Relaxed structures: NiCdF6

A uniaxial stress strained NiCdF6 along [0001]. Positive strain is tensile. Indices refer to the conventional cell of the ordered crystal (R-3). The atoms and the rest of the lattice relaxed, so that the only stress is the imposed one.

NiCdF6 (R-3), relaxed in PBEsol (VASP):
{"group": "R-3", "cell": {"a": 4.978, "c": 13.776}, "sites": [["Cd", "3a", 0, 0, 0], ["F", "18f", 0.0204, 0.7181, 0.4248], ["Ni", "3b", 0, 0, 0.5]]}

NiCdF6 (R-3), -2% uniaxial strain along [0001], relaxed in HSE06 (VASP):
{"group": "R-3", "cell": {"a": 5.164, "c": 13.547}, "sites": [["Cd", "3a", 0, 0, 0], ["F", "18f", 0.0004, 0.7196, 0.4249], ["Ni", "3b", 0, 0, 0.5]]}

NiCdF6 (R-3), -2% uniaxial strain along [0001], relaxed in PBEsol (VASP):
{"group": "R-3", "cell": {"a": 5.028, "c": 13.501}, "sites": [["Cd", "3a", 0, 0, 0], ["F", "18f", 0.0197, 0.3001, 0.4239], ["Ni", "3b", 0, 0, 0.5]]}

NiCdF6 (R-3), -2% uniaxial strain along [0001], relaxed in r2SCAN (VASP):
{"group": "R-3", "cell": {"a": 4.992, "c": 13.549}, "sites": [["Cd", "3a", 0, 0, 0], ["F", "18f", 0.0246, 0.7212, 0.4243], ["Ni", "3b", 0, 0, 0.5]]}

NiCdF6 (R-3), -1% uniaxial strain along [0001], relaxed in HSE06 (VASP):
{"group": "R-3", "cell": {"a": 5.134, "c": 13.686}, "sites": [["Cd", "3a", 0, 0, 0], ["F", "18f", 0.0015, 0.2826, 0.4254], ["Ni", "3b", 0, 0, 0.5]]}

NiCdF6 (R-3), -1% uniaxial strain along [0001], relaxed in PBEsol (VASP):
{"group": "R-3", "cell": {"a": 5.002, "c": 13.638}, "sites": [["Cd", "3a", 0, 0, 0], ["F", "18f", 0.0203, 0.3014, 0.4244], ["Ni", "3b", 0, 0, 0.5]]}

NiCdF6 (R-3), -1% uniaxial strain along [0001], relaxed in r2SCAN (VASP):
{"group": "R-3", "cell": {"a": 4.968, "c": 13.687}, "sites": [["Cd", "3a", 0, 0, 0], ["F", "18f", 0.0247, 0.3043, 0.4248], ["Ni", "3b", 0, 0, 0.5]]}

NiCdF6 (R-3), +1% uniaxial strain along [0001], relaxed in HSE06 (VASP):
{"group": "R-3", "cell": {"a": 5.082, "c": 13.962}, "sites": [["Cd", "3a", 0, 0, 0], ["F", "18f", 0.0022, 0.7171, 0.4263], ["Ni", "3b", 0, 0, 0.5]]}

NiCdF6 (R-3), +1% uniaxial strain along [0001], relaxed in PBEsol (VASP):
{"group": "R-3", "cell": {"a": 4.955, "c": 13.914}, "sites": [["Cd", "3a", 0, 0, 0], ["F", "18f", 0.0203, 0.7171, 0.4252], ["Ni", "3b", 0, 0, 0.5]]}

NiCdF6 (R-3), +1% uniaxial strain along [0001], relaxed in r2SCAN (VASP):
{"group": "R-3", "cell": {"a": 4.927, "c": 13.964}, "sites": [["Cd", "3a", 0, 0, 0], ["F", "18f", 0.0237, 0.7183, 0.4256], ["Ni", "3b", 0, 0, 0.5]]}

NiCdF6 (R-3), +2% uniaxial strain along [0001], relaxed in HSE06 (VASP):
{"group": "R-3", "cell": {"a": 5.059, "c": 14.1}, "sites": [["Cd", "3a", 0, 0, 0], ["F", "18f", 0.002, 0.2858, 0.4268], ["Ni", "3b", 0, 0, 0.5]]}

NiCdF6 (R-3), +2% uniaxial strain along [0001], relaxed in PBEsol (VASP):
{"group": "R-3", "cell": {"a": 4.934, "c": 14.052}, "sites": [["Cd", "3a", 0, 0, 0], ["F", "18f", 0.02, 0.3038, 0.4257], ["Ni", "3b", 0, 0, 0.5]]}

NiCdF6 (R-3), +2% uniaxial strain along [0001], relaxed in r2SCAN (VASP):
{"group": "R-3", "cell": {"a": 4.906, "c": 14.102}, "sites": [["Cd", "3a", 0, 0, 0], ["F", "18f", 0.0232, 0.306, 0.4261], ["Ni", "3b", 0, 0, 0.5]]}

NiCdF6 (R-3), +2% uniaxial strain along [0001], other dimensions held, relaxed in HSE06 (VASP):
{"group": "R-3", "cell": {"a": 5.108, "c": 14.1}, "sites": [["Cd", "3a", 0, 0, 0], ["F", "18f", 0.004, 0.2844, 0.5732], ["Ni", "3b", 0, 0, 0.5]]}

NiCdF6 (R-3), +2% uniaxial strain along [0001], other dimensions held, relaxed in PBEsol (VASP):
{"group": "R-3", "cell": {"a": 4.978, "c": 14.052}, "sites": [["Cd", "3a", 0, 0, 0], ["F", "18f", 0.0145, 0.2992, 0.4257], ["Ni", "3b", 0, 0, 0.5]]}

NiCdF6 (R-3), +2% uniaxial strain along [0001], other dimensions held, relaxed in r2SCAN (VASP):
{"group": "R-3", "cell": {"a": 4.947, "c": 14.102}, "sites": [["Cd", "3a", 0, 0, 0], ["F", "18f", 0.0185, 0.3018, 0.4261], ["Ni", "3b", 0, 0, 0.5]]}
